Relaxed structures from a DFT study of thiophene adsorbed on bare RuO2(110)

They can include metastable forms and reference structures, such as a clean host or a free molecule. Learned potentials proposed many of the starting structures, and made any amorphous part.

A slab (C4H4O72Ru36S, net moment 9.5 μB), relaxed in r2SCAN+rVV10 with the first 36 atoms held:
117
Lattice="11.253 0 0 -4.1649 10.4539 0 0 0 30" pbc="T T F"
O 0 0 5
O 8.683 1.742 5
O 6.114 3.484 5
O 3.544 5.227 5
O 0.975 6.969 5
O -1.594 8.711 5
O 2.367 0.725 6.229
Ru 4.341 0.871 6.229
Ru 9.967 0.871 6.229
O 6.316 1.017 6.229
O -0.202 2.467 6.229
Ru 1.772 2.613 6.229
Ru 7.398 2.613 6.229
O 3.747 2.759 6.229
O 8.481 4.21 6.229
Ru -0.797 4.356 6.229
Ru 4.829 4.356 6.229
O 1.177 4.501 6.229
O 5.911 5.952 6.229
Ru 2.26 6.098 6.229
Ru 7.886 6.098 6.229
O -1.392 6.244 6.229
O 3.342 7.694 6.229
Ru -0.31 7.84 6.229
Ru 5.316 7.84 6.229
O 7.29 7.986 6.229
O 0.773 9.436 6.229
Ru -2.879 9.582 6.229
Ru 2.747 9.582 6.229
O 4.721 9.728 6.229
O 0 0 7.457
O 8.683 1.742 7.457
O 6.114 3.484 7.457
O 3.544 5.227 7.457
O 0.975 6.969 7.457
O -1.594 8.711 7.457
O 4.345 0.864 8.106
O 1.771 2.606 8.1
O -0.8 4.349 8.101
O 7.884 6.085 8.101
O 5.3 7.834 8.107
O 2.739 9.578 8.117
Ru 3.059 1.739 9.324
Ru 0.487 3.479 9.328
Ru 9.167 5.22 9.326
Ru 6.59 6.966 9.322
O 1.976 0.141 9.383
O 6.707 1.59 9.383
Ru 8.679 1.737 9.411
O -0.597 1.885 9.379
O 4.136 3.334 9.37
Ru 6.104 3.478 9.418
O 8.082 3.625 9.395
O 1.567 5.073 9.373
Ru 3.543 5.22 9.41
O 5.516 5.365 9.388
O -1.01 6.818 9.364
Ru 0.968 6.964 9.398
O 2.944 7.114 9.393
O 7.678 8.56 9.363
Ru -1.601 8.704 9.411
Ru 4.023 8.716 9.356
O 0.374 8.852 9.394
O 5.112 10.304 9.367
Ru 1.47 10.438 9.354
Ru 7.087 10.449 9.404
O 4.354 0.885 10.57
O 1.774 2.613 10.572
O -0.795 4.352 10.571
O 7.883 6.096 10.564
O 5.336 7.834 10.551
O 2.742 9.612 10.617
O 8.677 1.723 11.336
O 3.548 5.175 11.335
O 0.915 6.922 11.306
O 7.088 10.448 11.328
O 6.093 3.436 11.384
O -1.64 8.695 11.358
Ru 4.332 0.851 12.423
Ru 1.773 2.588 12.423
Ru -0.803 4.331 12.422
Ru 7.889 6.073 12.421
O 3.308 7.655 12.379
Ru 2.231 6.074 12.481
Ru 5.299 7.814 12.453
O 0.712 9.437 12.526
O 4.745 9.681 12.481
O 2.367 0.729 12.631
Ru 9.962 0.838 12.633
O -0.19 2.466 12.619
O 8.501 4.195 12.62
Ru 4.881 4.327 12.626
O 1.171 4.465 12.633
O 5.926 5.928 12.578
O -1.398 6.216 12.633
Ru -0.366 7.861 12.594
O 7.262 7.937 12.626
Ru 2.735 9.505 12.606
O 6.292 0.942 12.737
Ru 7.408 2.558 12.7
O 3.738 2.749 12.687
Ru -2.922 9.568 12.685
O 8.704 1.682 13.811
O 6.181 3.454 13.795
O -1.655 8.729 13.777
O 7.043 10.436 13.806
O 1.076 6.925 13.88
O 3.435 5.559 14.025
C 2.229 8.885 14.743
C 3.553 9.264 14.728
S 4.705 7.917 14.835
C 3.316 6.569 14.947
C 1.944 7.41 14.891
H 3.935 10.257 14.94
H 1.442 9.578 15.022
H 1.444 7.257 15.856
H 3.468 6.174 15.954

A slab (C4H4O72Ru36S, net moment 10.3 μB), relaxed in r2SCAN+rVV10 with the first 36 atoms held:
117
Lattice="11.253 0 0 -4.1649 10.4539 0 0 0 30" pbc="T T F"
O 0 0 5
O 8.683 1.742 5
O 6.114 3.484 5
O 3.544 5.227 5
O 0.975 6.969 5
O -1.594 8.711 5
O 2.367 0.725 6.229
Ru 4.341 0.871 6.229
Ru 9.967 0.871 6.229
O 6.316 1.017 6.229
O -0.202 2.467 6.229
Ru 1.772 2.613 6.229
Ru 7.398 2.613 6.229
O 3.747 2.759 6.229
O 8.481 4.21 6.229
Ru -0.797 4.356 6.229
Ru 4.829 4.356 6.229
O 1.177 4.501 6.229
O 5.911 5.952 6.229
Ru 2.26 6.098 6.229
Ru 7.886 6.098 6.229
O -1.392 6.244 6.229
O 3.342 7.694 6.229
Ru -0.31 7.84 6.229
Ru 5.316 7.84 6.229
O 7.29 7.986 6.229
O 0.773 9.436 6.229
Ru -2.879 9.582 6.229
Ru 2.747 9.582 6.229
O 4.721 9.728 6.229
O 0 0 7.457
O 8.683 1.742 7.457
O 6.114 3.484 7.457
O 3.544 5.227 7.457
O 0.975 6.969 7.457
O -1.594 8.711 7.457
O 4.345 0.873 8.1
O 1.775 2.617 8.1
O -0.797 4.361 8.101
O 7.881 6.102 8.111
O 5.322 7.84 8.113
O 2.753 9.585 8.102
Ru 5.631 0.002 9.322
Ru 3.059 1.745 9.326
Ru 0.487 3.488 9.321
Ru 9.163 5.232 9.332
Ru 4.039 8.706 9.337
Ru 0 0.006 9.411
O 1.977 0.149 9.378
O 6.712 1.598 9.378
Ru 8.685 1.744 9.412
O -0.595 1.893 9.367
O 4.142 3.342 9.385
Ru 6.117 3.486 9.414
O 8.09 3.631 9.373
O 1.569 5.084 9.378
Ru 3.544 5.231 9.414
O 5.519 5.376 9.386
O -1 6.825 9.378
Ru 0.975 6.972 9.412
Ru 6.604 6.973 9.353
O 2.949 7.117 9.375
O 7.687 8.569 9.392
Ru -1.589 8.714 9.411
O 0.385 8.86 9.368
O 5.115 10.309 9.38
O 4.345 0.872 10.563
O 1.772 2.616 10.563
O -0.803 4.357 10.56
O 7.895 6.078 10.585
O 5.299 7.844 10.594
O 2.752 9.581 10.564
O -0.003 0.041 11.332
O 8.691 1.752 11.34
O 6.129 3.48 11.338
O 3.532 5.238 11.337
O 0.98 6.984 11.339
O -1.558 8.726 11.332
Ru 4.352 0.878 12.414
Ru 1.774 2.623 12.414
Ru -0.801 4.367 12.411
O 7.305 8.005 12.434
Ru 2.755 9.583 12.415
Ru 7.885 6.124 12.485
Ru 5.335 7.837 12.495
O 2.389 0.755 12.613
O 6.316 1 12.61
O -0.19 2.5 12.62
O 3.738 2.748 12.595
O 8.501 4.236 12.648
Ru 4.83 4.361 12.617
O 1.158 4.493 12.607
O 5.916 5.962 12.551
O -1.393 6.233 12.607
O 3.351 7.721 12.637
O 0.796 9.462 12.633
Ru -2.869 9.598 12.597
O 4.711 9.717 12.639
Ru 9.964 0.886 12.665
Ru 7.411 2.618 12.665
Ru 2.253 6.112 12.662
Ru -0.302 7.842 12.669
O 0.008 0.019 13.755
O 8.686 1.746 13.8
O 6.112 3.462 13.755
O 3.518 5.219 13.753
O 0.973 6.97 13.801
O -1.602 8.706 13.752
H 6.338 8.868 14.706
C 6.141 7.808 14.856
S 7.508 6.706 14.974
C 5.027 7.221 15.409
H 4.085 7.744 15.519
C 6.52 5.474 15.676
H 6.945 4.506 15.887
C 5.239 5.887 15.854
H 4.459 5.26 16.259

A slab (C4H4O72Ru36S, net moment 3.5 μB), relaxed in rev-vdW-DF2 with the first 36 atoms held:
117
Lattice="11.316 0 0 -4.1882 10.5124 0 0 0 30.168" pbc="T T F"
O 0 0 5.028
O 8.732 1.752 5.028
O 6.148 3.503 5.028
O 3.564 5.256 5.028
O 0.981 7.008 5.028
O -1.603 8.76 5.028
O 2.38 0.729 6.264
Ru 4.365 0.876 6.264
Ru 10.023 0.876 6.264
O 6.351 1.023 6.264
O -0.203 2.481 6.264
Ru 1.782 2.628 6.264
Ru 7.439 2.628 6.264
O 3.768 2.775 6.264
O 8.528 4.234 6.264
Ru -0.802 4.38 6.264
Ru 4.856 4.38 6.264
O 1.184 4.526 6.264
O 5.944 5.985 6.264
Ru 2.273 6.132 6.264
Ru 7.93 6.132 6.264
O -1.4 6.279 6.264
O 3.361 7.737 6.264
Ru -0.312 7.884 6.264
Ru 5.346 7.884 6.264
O 7.331 8.031 6.264
O 0.777 9.489 6.264
Ru -2.895 9.636 6.264
Ru 2.762 9.636 6.264
O 4.747 9.783 6.264
O 0 0 7.499
O 8.732 1.752 7.499
O 6.148 3.503 7.499
O 3.564 5.256 7.499
O 0.981 7.008 7.499
O -1.603 8.76 7.499
O 4.361 0.863 8.164
O 1.778 2.618 8.159
O -0.806 4.372 8.158
O 7.928 6.123 8.159
O 5.333 7.879 8.163
O 2.754 9.628 8.172
O 1.977 0.131 9.442
O 6.739 1.603 9.419
Ru 3.07 1.747 9.377
Ru 8.721 1.75 9.438
O -0.609 1.886 9.436
O 4.161 3.357 9.415
Ru 0.488 3.496 9.379
O 8.117 3.643 9.438
O 1.582 5.106 9.42
Ru 3.562 5.247 9.448
Ru 9.22 5.25 9.375
O 5.54 5.388 9.438
O -1.008 6.861 9.41
Ru 0.975 7 9.44
Ru 6.627 7.003 9.372
O 2.958 7.144 9.441
O 7.723 8.615 9.415
Ru 4.049 8.762 9.396
O 0.373 8.892 9.443
O 5.141 10.369 9.417
Ru 1.471 10.496 9.396
Ru 6.136 3.496 9.463
Ru -1.612 8.751 9.453
Ru 7.121 10.508 9.457
O 4.373 0.885 10.606
O 1.779 2.626 10.612
O -0.796 4.38 10.605
O 7.928 6.129 10.602
O 5.363 7.879 10.59
O 2.751 9.648 10.644
O 8.696 1.739 11.357
O 6.117 3.447 11.43
O 3.576 5.186 11.388
O 0.917 6.958 11.359
O -1.654 8.728 11.406
O 7.132 10.477 11.388
O 3.323 7.671 12.438
Ru 4.348 0.844 12.485
Ru 1.76 2.591 12.492
Ru -0.818 4.346 12.479
Ru 2.24 6.086 12.536
Ru 7.921 6.092 12.487
Ru 5.31 7.852 12.527
O 4.753 9.748 12.518
O 2.381 0.722 12.63
O -0.22 2.468 12.603
O 8.537 4.21 12.629
O 1.168 4.477 12.633
O 5.957 5.968 12.608
O 0.72 9.48 12.569
Ru 2.744 9.538 12.646
O 6.315 0.925 12.745
Ru 9.954 0.866 12.661
Ru 7.472 2.534 12.734
O 3.737 2.736 12.699
Ru 4.898 4.34 12.677
O -1.421 6.236 12.659
Ru -0.363 7.886 12.652
O 7.29 7.957 12.67
Ru -2.946 9.607 12.701
O 6.188 3.469 13.77
O -1.642 8.749 13.792
O 7.072 10.494 13.761
O 8.713 1.684 13.943
O 1.08 6.948 13.941
O 3.427 5.576 14.112
C 2.236 8.928 14.793
C 3.564 9.317 14.772
S 4.731 7.967 14.878
C 3.32 6.606 15.017
C 1.952 7.45 14.954
H 3.942 10.321 14.991
H 1.442 9.625 15.077
H 1.442 7.302 15.926
H 3.487 6.228 16.039

A slab (C4H4O72Ru36S, net moment 7.1 μB), relaxed in vdW-DF2 with the first 36 atoms held:
117
Lattice="11.6063 0 0 -4.2956 10.7821 0 0 0 30.942" pbc="T T F"
O 0 0 5.157
O 8.956 1.797 5.157
O 6.306 3.593 5.157
O 3.655 5.391 5.157
O 1.006 7.188 5.157
O -1.644 8.985 5.157
O 2.441 0.748 6.425
Ru 4.477 0.898 6.425
Ru 10.28 0.898 6.425
O 6.514 1.049 6.425
O -0.208 2.545 6.425
Ru 1.828 2.695 6.425
Ru 7.63 2.695 6.425
O 3.865 2.846 6.425
O 8.747 4.342 6.425
Ru -0.822 4.493 6.425
Ru 4.981 4.493 6.425
O 1.214 4.642 6.425
O 6.097 6.139 6.425
Ru 2.331 6.29 6.425
Ru 8.134 6.29 6.425
O -1.436 6.44 6.425
O 3.447 7.936 6.425
Ru -0.32 8.086 6.425
Ru 5.483 8.086 6.425
O 7.519 8.237 6.425
O 0.797 9.732 6.425
Ru -2.969 9.883 6.425
Ru 2.833 9.883 6.425
O 4.869 10.034 6.425
O 0 0 7.691
O 8.956 1.797 7.691
O 6.306 3.593 7.691
O 3.655 5.391 7.691
O 1.006 7.188 7.691
O -1.644 8.985 7.691
O 4.473 0.895 8.369
O 1.824 2.691 8.37
O -0.825 4.488 8.37
O 8.132 6.283 8.371
O 5.479 8.081 8.373
O 2.832 9.879 8.374
Ru 3.15 1.796 9.622
Ru 0.5 3.591 9.626
Ru 9.458 5.388 9.623
Ru 6.8 7.189 9.627
Ru 4.165 8.981 9.633
Ru 1.507 10.78 9.622
O 2.033 0.141 9.683
O 6.918 1.65 9.668
Ru 8.953 1.795 9.698
O -0.619 1.94 9.679
O 4.268 3.445 9.663
Ru 6.299 3.592 9.696
O 8.335 3.738 9.683
O 1.62 5.241 9.669
Ru 3.654 5.386 9.693
O 5.685 5.536 9.679
O -1.032 7.038 9.661
Ru 1.002 7.186 9.686
O 3.039 7.332 9.681
O 7.926 8.835 9.667
Ru -1.646 8.978 9.697
O 0.388 9.129 9.678
O 5.278 10.634 9.666
Ru 7.31 10.778 9.698
O 4.479 0.904 10.887
O 1.828 2.698 10.893
O -0.819 4.494 10.895
O 8.134 6.291 10.888
O 5.503 8.089 10.892
O 2.829 9.903 10.884
O 8.945 1.782 11.678
O 6.301 3.56 11.703
O 3.658 5.342 11.679
O 0.957 7.167 11.664
O -1.675 8.964 11.704
O 7.303 10.765 11.677
Ru 4.461 0.889 12.811
Ru 1.817 2.681 12.812
Ru -0.829 4.478 12.817
Ru 8.132 6.271 12.811
O 3.415 7.91 12.781
Ru 2.816 9.842 12.823
O 6.108 6.117 12.948
Ru 2.306 6.275 12.862
Ru 5.454 8.057 12.879
O 0.777 9.733 12.923
O 4.84 9.994 12.928
O 2.445 0.764 12.986
Ru 10.264 0.87 13.015
O 6.478 0.99 13.02
O -0.202 2.552 12.975
O 3.843 2.837 13.004
O 8.764 4.351 12.99
Ru 5.035 4.453 12.993
O 1.203 4.619 12.96
O -1.438 6.418 13.002
Ru -0.366 8.117 13
O 7.488 8.178 13.018
Ru 7.636 2.656 13.062
Ru -3.003 9.867 13.055
O 8.944 1.754 14.188
O 6.337 3.557 14.166
O -1.672 9.008 14.167
O 7.277 10.754 14.172
O 1.192 7.139 14.363
O 3.507 5.631 14.454
C 3.423 6.558 15.447
S 4.938 7.969 15.383
C 2.078 7.454 15.473
C 2.441 8.926 15.536
C 3.745 9.282 15.528
H 4.118 10.293 15.634
H 1.648 9.646 15.701
H 3.631 6.126 16.428
H 1.54 7.182 16.391
